Relaxed structures: Fm-3m SrS(100) on P-4m2 Si3Ge(210) [diamond structure (310)]

8 cells of SrS(100) on 3 of Si3Ge(210), with [011] along [1-20]; the film is strained by +1.5% and −3.2% in the plane and +0.5% along its normal. The learned potential PET-MAD placed the film on the substrate, for up to three pairs of terminations. DFT then relaxed up to 6 Å on each side of the interface, with the rest of the substrate held and the rest of the film rigid, and the same atoms of each slab alone.

The interface (39 Ge, 18 H, 48 S, 117 Si and 48 Sr atoms), relaxed in r2SCAN+rVV10:
270
Lattice="0 8.6493 0 -16.4879 0 0 0 0 56" pbc="T T F"
H -14.009 3.709 7.591
H -8.513 3.709 7.591
H -3.017 3.709 7.591
H -12.462 5.462 8.023
H -6.966 5.462 8.023
H -1.47 5.462 8.023
H -15.946 6.645 8.477
H -10.45 6.645 8.477
H -4.954 6.645 8.477
H -15.439 2.549 8.561
H -9.943 2.549 8.561
H -4.447 2.549 8.561
H -11.563 0.759 8.672
H -6.067 0.759 8.672
H -0.571 0.759 8.672
Si -13.495 4.6 8.66
Si -7.999 4.6 8.66
Si -2.503 4.6 8.66
H -12.949 8.232 9.362
H -7.453 8.232 9.362
H -1.957 8.232 9.362
Ge -16.382 1.829 9.515
Ge -10.886 1.829 9.515
Ge -5.39 1.829 9.515
Si -15.097 6.06 9.556
Si -9.601 6.06 9.556
Si -4.105 6.06 9.556
Si -12.395 3.449 10.389
Si -6.899 3.449 10.389
Si -1.403 3.449 10.389
Si -13.799 7.753 10.484
Si -8.303 7.753 10.484
Si -2.807 7.753 10.484
Si -15.093 0.883 11.276
Si -9.597 0.883 11.276
Si -4.101 0.883 11.276
Ge -10.992 5.164 11.269
Ge -5.496 5.164 11.269
Ge 0 5.164 11.269
Si -13.739 2.6 12.129
Si -8.243 2.6 12.129
Si -2.747 2.6 12.129
Si -12.39 6.901 12.151
Si -6.894 6.901 12.151
Si -1.398 6.901 12.151
Ge -11.003 0.002 12.998
Ge -5.507 0.002 12.998
Ge -0.011 0.002 12.998
Si -15.077 4.33 13.002
Si -9.581 4.33 13.002
Si -4.085 4.33 13.002
Si -12.403 1.734 13.864
Si -6.907 1.734 13.864
Si -1.411 1.734 13.864
Si -13.736 6.053 13.877
Si -8.24 6.053 13.877
Si -2.745 6.053 13.877
Ge -10.992 3.46 14.731
Ge -5.496 3.46 14.731
Ge 0 3.46 14.731
Si -15.087 7.784 14.731
Si -9.591 7.784 14.731
Si -4.095 7.784 14.731
Si -13.74 0.865 15.596
Si -8.244 0.865 15.596
Si -2.748 0.865 15.596
Si -12.393 5.19 15.596
Si -6.897 5.19 15.596
Si -1.401 5.19 15.596
Si -15.087 2.595 16.461
Si -9.591 2.595 16.461
Si -4.095 2.595 16.461
Ge -10.992 6.919 16.461
Ge -5.496 6.919 16.461
Ge 0 6.919 16.461
Si -12.393 0 17.326
Si -6.897 0 17.326
Si -1.401 0 17.326
Si -13.74 4.325 17.326
Si -8.244 4.325 17.326
Si -2.748 4.325 17.326
Ge -10.992 1.73 18.191
Ge -5.496 1.73 18.191
Ge 0 1.73 18.191
Si -15.087 6.054 18.191
Si -9.591 6.054 18.191
Si -4.095 6.054 18.191
Si -12.393 3.46 19.056
Si -6.897 3.46 19.056
Si -1.401 3.46 19.056
Si -13.74 7.784 19.056
Si -8.244 7.784 19.056
Si -2.748 7.784 19.056
Si -15.087 0.865 19.921
Si -9.591 0.865 19.921
Si -4.095 0.865 19.921
Ge -10.992 5.19 19.921
Ge -5.496 5.19 19.921
Ge 0 5.19 19.921
Si -13.74 2.595 20.786
Si -8.244 2.595 20.786
Si -2.748 2.595 20.786
Si -12.393 6.919 20.786
Si -6.897 6.919 20.786
Si -1.401 6.919 20.786
Ge -10.992 0 21.65
Ge -5.496 0 21.65
Ge 0 0 21.65
Si -15.087 4.325 21.65
Si -9.591 4.325 21.65
Si -4.095 4.325 21.65
Si -12.393 1.73 22.515
Si -6.897 1.73 22.515
Si -1.401 1.73 22.515
Si -13.74 6.054 22.515
Si -8.244 6.054 22.515
Si -2.748 6.054 22.515
Ge -10.992 3.46 23.38
Ge -5.496 3.46 23.38
Ge 0 3.46 23.38
Si -15.087 7.784 23.38
Si -9.591 7.784 23.38
Si -4.095 7.784 23.38
Si -13.74 0.865 24.245
Si -8.244 0.865 24.245
Si -2.748 0.865 24.245
Si -12.393 5.19 24.245
Si -6.897 5.19 24.245
Si -1.401 5.19 24.245
Si -15.087 2.595 25.11
Si -9.591 2.595 25.11
Si -4.095 2.595 25.11
Ge -10.992 6.919 25.11
Ge -5.496 6.919 25.11
Ge 0 6.919 25.11
Si -13.763 4.317 25.926
Si -8.255 4.317 25.926
Si -12.348 0.028 25.951
Si -6.833 0.037 25.985
Si -1.366 0.037 25.983
Si -2.765 4.318 25.976
Si -15.093 6.021 26.827
Si -9.598 6.01 26.833
Ge -10.979 1.762 26.866
Ge -5.435 1.772 26.937
Ge -0.007 1.797 26.905
Si -4.103 6.028 26.888
Si -8.246 7.74 27.648
Si -13.757 7.774 27.628
Si -12.451 3.495 27.653
Si -6.942 3.514 27.661
Si -2.747 7.796 27.712
Si -1.505 3.502 27.785
Si -9.518 0.832 28.513
Si -14.996 0.872 28.531
Ge -11.019 5.14 28.594
Ge -16.484 5.159 28.61
Si -3.975 0.893 28.693
Ge -5.475 5.099 28.695
Si -12.072 7.206 29.111
Si -6.542 7.191 29.13
Si -0.998 7.245 29.15
Si -13.722 2.647 29.443
Si -8.309 2.653 29.363
Si -2.719 2.668 29.704
Si -10.035 3.903 30.377
Si -15.399 4.022 30.404
Ge -10.767 8.647 30.389
Ge -5.338 0.028 30.484
Ge -16.116 8.612 30.481
Si -4.612 3.878 30.634
Si -11.764 2.208 30.759
Si -6.529 2.175 30.826
Si -0.482 2.249 30.861
S -7.728 2.171 32.831
S -12.157 2.203 33.015
S -16.463 2.189 33.13
Sr -2.002 4.401 33.232
Sr -14.28 8.532 33.191
Sr -14.274 4.485 33.291
Sr -10.03 4.503 33.349
Sr -9.986 8.568 33.338
Sr -1.943 8.597 33.326
Sr -5.856 4.435 33.427
S -12.156 6.528 33.429
S -3.891 2.141 33.533
S -16.358 6.489 33.497
S -7.96 6.519 33.5
Sr -5.861 8.591 33.517
S -3.877 6.525 33.606
S -14.217 0.062 36.284
S -10.083 0.068 36.34
S -14.21 4.301 36.334
S -1.829 0.028 36.404
Sr -16.317 2.183 36.369
Sr -12.165 2.178 36.378
Sr -7.988 2.185 36.442
Sr -3.887 2.182 36.411
S -10.088 4.294 36.352
S -5.987 4.327 36.431
S -1.837 4.326 36.387
Sr -16.298 6.5 36.378
Sr -12.171 6.514 36.36
Sr -8.019 6.499 36.416
S -5.992 0.028 36.465
Sr -3.881 6.496 36.457
Sr -14.214 0.016 39.405
Sr -10.092 0.016 39.405
Sr -5.97 0.016 39.405
Sr -1.848 0.016 39.405
S -16.275 2.179 39.405
S -12.153 2.179 39.405
S -8.031 2.179 39.405
S -3.909 2.179 39.405
Sr -14.214 4.341 39.405
Sr -10.092 4.341 39.405
Sr -5.97 4.341 39.405
Sr -1.848 4.341 39.405
S -16.275 6.503 39.405
S -12.153 6.503 39.405
S -8.031 6.503 39.405
S -3.909 6.503 39.405
S -14.214 0.016 42.432
S -10.092 0.016 42.432
S -5.97 0.016 42.432
S -1.848 0.016 42.432
Sr -16.275 2.179 42.432
Sr -12.153 2.179 42.432
Sr -8.031 2.179 42.432
Sr -3.909 2.179 42.432
S -14.214 4.341 42.432
S -10.092 4.341 42.432
S -5.97 4.341 42.432
S -1.848 4.341 42.432
Sr -16.275 6.503 42.432
Sr -12.153 6.503 42.432
Sr -8.031 6.503 42.432
Sr -3.909 6.503 42.432
S -16.27 2.183 45.443
S -12.149 2.183 45.443
S -8.027 2.183 45.443
S -3.905 2.183 45.443
S -16.27 6.508 45.443
S -12.149 6.508 45.443
S -8.027 6.508 45.443
S -3.905 6.508 45.443
Sr -14.209 0.02 45.459
Sr -10.087 0.02 45.459
Sr -5.965 0.02 45.459
Sr -1.843 0.02 45.459
Sr -14.209 4.345 45.459
Sr -10.087 4.345 45.459
Sr -5.965 4.345 45.459
Sr -1.843 4.345 45.459
Sr -16.269 2.181 48.408
Sr -12.147 2.181 48.408
Sr -8.025 2.181 48.408
Sr -3.903 2.181 48.408
Sr -16.269 6.506 48.408
Sr -12.147 6.506 48.408
Sr -8.025 6.506 48.408
Sr -3.903 6.506 48.408
S -14.208 0.02 48.454
S -10.086 0.02 48.454
S -5.964 0.02 48.454
S -1.842 0.02 48.454
S -14.208 4.345 48.454
S -10.086 4.345 48.454
S -5.964 4.345 48.454
S -1.842 4.345 48.454

The strained slab of Fm-3m SrS(100) alone (48 S and 48 Sr atoms), relaxed in r2SCAN+rVV10:
96
Lattice="0 8.6493 0 -16.4879 0 0 0 0 28.8" pbc="T T F"
S -16.317 2.151 6.862
S -12.196 2.151 6.862
S -8.074 2.15 6.862
S -3.953 2.152 6.863
Sr -14.257 4.312 6.909
Sr -10.134 4.312 6.909
Sr -6.011 4.31 6.91
Sr -1.891 4.313 6.91
S -16.318 6.476 6.862
S -12.196 6.475 6.862
S -8.074 6.476 6.862
S -3.953 6.476 6.862
Sr -14.257 8.637 6.908
Sr -10.134 8.637 6.909
Sr -6.013 8.636 6.91
Sr -1.891 8.637 6.909
Sr -8.078 2.15 9.859
Sr -16.32 2.15 9.859
Sr -12.199 2.151 9.86
Sr -3.954 2.151 9.86
S -14.26 4.314 9.877
S -10.139 4.314 9.877
S -6.017 4.313 9.878
S -1.894 4.313 9.878
Sr -16.32 6.475 9.859
Sr -12.199 6.475 9.859
Sr -8.077 6.475 9.859
Sr -3.957 6.475 9.863
S -14.26 8.638 9.877
S -10.139 8.638 9.877
S -6.019 8.64 9.878
S -1.894 8.639 9.879
S -16.322 2.149 12.889
S -12.2 2.149 12.889
S -8.078 2.149 12.889
S -3.956 2.149 12.889
Sr -14.261 4.311 12.889
Sr -10.139 4.311 12.889
Sr -6.017 4.311 12.889
Sr -1.895 4.311 12.889
S -16.322 6.473 12.889
S -12.2 6.473 12.889
S -8.078 6.473 12.889
S -3.956 6.473 12.889
Sr -14.261 8.636 12.889
Sr -10.139 8.636 12.889
Sr -6.017 8.636 12.889
Sr -1.895 8.636 12.889
Sr -16.322 2.149 15.916
Sr -12.2 2.149 15.916
Sr -8.078 2.149 15.916
Sr -3.956 2.149 15.916
S -14.261 4.311 15.916
S -10.139 4.311 15.916
S -6.017 4.311 15.916
S -1.895 4.311 15.916
Sr -16.322 6.473 15.916
Sr -12.2 6.473 15.916
Sr -8.078 6.473 15.916
Sr -3.956 6.473 15.916
S -14.261 8.636 15.916
S -10.139 8.636 15.916
S -6.017 8.636 15.916
S -1.895 8.636 15.916
S -16.318 2.153 18.927
S -12.196 2.153 18.927
S -8.074 2.153 18.927
S -3.952 2.153 18.927
Sr -14.256 4.315 18.944
Sr -10.134 4.315 18.944
Sr -6.012 4.315 18.944
Sr -1.89 4.315 18.944
S -16.318 6.478 18.927
S -12.196 6.478 18.927
S -8.074 6.478 18.927
S -3.952 6.478 18.927
Sr -14.256 8.639 18.944
Sr -10.134 8.639 18.944
Sr -6.012 8.639 18.944
Sr -1.89 8.639 18.944
Sr -16.316 2.151 21.893
Sr -12.194 2.151 21.893
Sr -8.072 2.151 21.893
Sr -3.95 2.151 21.893
S -14.255 4.315 21.938
S -10.133 4.315 21.938
S -6.011 4.315 21.938
S -1.889 4.315 21.938
Sr -16.316 6.476 21.893
Sr -12.194 6.476 21.893
Sr -8.072 6.476 21.893
Sr -3.95 6.476 21.893
S -14.255 8.639 21.938
S -10.133 8.639 21.938
S -6.011 8.639 21.938
S -1.889 8.639 21.938
